Relaxed surfaces of Y6FeNi (P21/m)

Miller indices refer to the conventional cell with roughly a = 7.0 Å, b = 9.6 Å, c = 6.4 Å, beta = 90.3°. A slab's termination, or an adsorbate's site, needn't be the most stable one. Unless it was free, the lattice is the bulk crystal's, which may come from another functional.

A (010) slab (4 Fe, 4 Ni and 24 Y atoms), relaxed in r2SCAN:
32
Lattice="6.3949 0 0 0.0422 7.0528 0 0 0 33.262" pbc="T T F"
Y 5.242 2.323 7.886
Y 4.334 5.827 7.911
Y 2.257 3.276 9.35
Y 0.977 6.737 9.412
Ni 6.038 4.32 9.546
Fe 3.606 0.774 9.596
Y 5.325 2.267 11.237
Y 4.402 5.748 11.326
Y 2.16 1.26 12.408
Y 1.252 4.782 12.447
Ni 0.388 2.749 14.162
Y 5.64 0.335 14.261
Y 4.164 3.736 14.285
Fe 3.034 6.272 14.258
Y 1.168 4.769 15.928
Y 2.108 1.257 16.047
Y 4.33 5.796 17.215
Y 5.27 2.283 17.334
Fe 3.403 0.78 19.004
Y 2.273 3.317 18.977
Y 0.798 6.718 19.001
Ni 6.05 4.303 19.1
Y 5.185 2.271 20.815
Y 4.278 5.793 20.854
Y 2.036 1.304 21.936
Y 1.113 4.786 22.025
Ni 0.398 2.733 23.715
Fe 2.831 6.278 23.667
Y 5.459 0.316 23.85
Y 4.18 3.778 23.912
Y 2.102 1.225 25.351
Y 1.194 4.73 25.376

A (031) slab (8 Fe, 8 Ni and 48 Y atoms), relaxed in r2SCAN:
64
Lattice="7.0529 0 0 -0.1149 21.4305 0 0 0 25.5713" pbc="T T F"
Fe 6.145 8.563 8.08
Y 5.766 14.377 8.149
Y 3.771 7.259 8.154
Y 6.628 18.017 8.211
Y 4.757 3.613 8.288
Y 4.746 10.931 8.384
Y 2.245 13.53 8.439
Ni 4.336 19.29 8.353
Y 5.857 0.192 8.549
Y 1.29 2.854 8.589
Y 3.142 16.895 8.712
Y 0.273 6.209 8.905
Y 2.2 20.692 8.945
Y 1.188 10.019 9.041
Ni 2.763 5.137 9.515
Fe 0.683 15.79 9.473
Ni 4.285 13.385 10.181
Fe 6.312 2.601 10.43
Y 3.752 1.678 11.025
Y 5.75 8.562 10.98
Y 6.731 12.558 11.001
Y 4.686 19.236 11.046
Y 4.825 5.058 11.302
Y 5.673 15.876 11.32
Y 2.286 7.696 11.401
Y 1.207 18.301 11.361
Y 3.254 11.212 11.608
Y 2.276 14.952 11.611
Y 0.381 0.293 11.722
Y 1.264 4.289 11.75
Fe 0.758 10.141 12.136
Ni 2.668 20.72 12.106
Fe 6.218 18.334 13.433
Ni 4.309 7.754 13.463
Y 5.828 2.755 13.82
Y 6.711 6.752 13.847
Y 4.701 13.523 13.959
Y 3.723 17.263 13.961
Y 5.77 10.174 14.208
Y 1.304 12.599 14.249
Y 4.691 20.779 14.168
Y 2.267 1.987 14.267
Y 3.339 5.366 14.545
Y 2.29 9.239 14.523
Y 0.246 15.917 14.569
Y 1.226 19.912 14.59
Fe 0.779 4.443 15.14
Ni 2.692 15.09 15.389
Ni 4.328 1.907 16.055
Fe 6.294 12.684 16.097
Y 5.788 18.455 16.528
Y 4.777 7.783 16.624
Y 6.818 0.835 16.665
Y 3.835 11.58 16.857
Y 5.801 4.191 16.98
Y 1.235 6.853 17.02
Y 4.733 14.944 17.131
Ni 2.641 9.185 17.217
Y 2.231 17.544 17.185
Y 2.335 3.431 17.282
Y 0.349 10.457 17.359
Y 1.211 14.097 17.42
Y 3.206 21.215 17.416
Fe 0.831 19.911 17.49

A (11-1) slab (6 Fe, 6 Ni and 36 Y atoms), relaxed in r2SCAN:
48
Lattice="9.5487 0 0 -4.311 10.6554 0 0 0 27.3945" pbc="T T F"
Y 4.293 1.875 7.795
Y -1.963 5.364 7.865
Y -0.242 8.796 8.028
Y 7.088 0.022 8.546
Fe 6.678 3.051 8.972
Y 5.598 8.217 9.118
Ni 2.503 3.068 9.411
Y 4.439 4.831 9.391
Y -0.185 2.557 9.63
Y 1.074 5.924 9.701
Fe -1.355 7.538 9.99
Ni 3.072 8.171 9.965
Y 2.358 0.268 10.287
Y 5.481 1.927 11.069
Y 7.312 5.102 11.212
Y 0.929 9.031 11.284
Y 4.256 10.199 11.781
Y 2.329 3.494 12.027
Y 4.008 6.72 12.232
Y -2.333 8.382 12.7
Fe 1.422 0.871 12.898
Y -0.938 2.583 13.348
Ni 6.557 0.715 13.36
Y 0.307 6.089 13.374
Y 4.004 0.38 14.019
Y 5.251 3.887 14.048
Ni -2.245 5.756 14.035
Fe 2.889 5.598 14.496
Y 2.333 8.743 14.693
Y -4.007 10.405 15.162
Y 1.984 2.975 15.368
Y 5.293 6.926 15.614
Y -0.929 8.093 16.109
Y 6.549 1.366 16.182
Y -1.168 4.542 16.325
Y 1.954 6.202 17.106
Ni -3.071 8.954 17.429
Fe 1.357 9.585 17.403
Y 3.239 0.544 17.692
Y 4.497 3.912 17.767
Y -0.126 1.639 18.004
Ni 1.81 3.402 17.984
Y 3.951 8.909 18.277
Fe 7.183 3.418 18.422
Y 6.773 6.447 18.848
Y 0.243 8.329 19.365
Y 6.275 1.103 19.529
Y 0.02 4.595 19.599

A (110) slab (4 Fe, 4 Ni and 24 Y atoms), relaxed in r2SCAN:
32
Lattice="6.3949 0 0 0.0422 11.8731 0 0 0 25.3147" pbc="T T F"
Y 2.356 9.133 7.715
Ni 0.471 11.109 8.149
Y 0.822 5.883 8.238
Y 1.1 2.104 8.359
Y 4.151 3.909 8.505
Y 4.219 0.25 8.607
Fe 3.526 6.534 9.025
Y 5.505 8.903 9.318
Fe 3.007 1.849 10.473
Y 1.303 11.369 10.531
Y 2.398 8.076 11.001
Y 2.108 4.481 11.152
Y 5.256 6.045 11.297
Y 5.613 2.466 11.42
Ni 6.184 8.616 11.953
Y 4.441 10.982 12.048
Y 2.079 1.587 13.265
Ni 0.336 3.954 13.359
Y 0.907 10.103 13.894
Y 1.264 6.525 14.016
Y 4.413 8.088 14.161
Y 4.123 4.493 14.313
Y 5.216 1.2 14.782
Fe 3.514 10.72 14.84
Y 1.015 3.666 15.995
Fe 2.993 6.035 16.29
Y 2.26 0.446 16.705
Y 2.369 8.661 16.808
Y 5.42 10.466 16.954
Y 5.699 6.686 17.075
Ni 6.049 1.46 17.165
Y 4.164 3.435 17.598
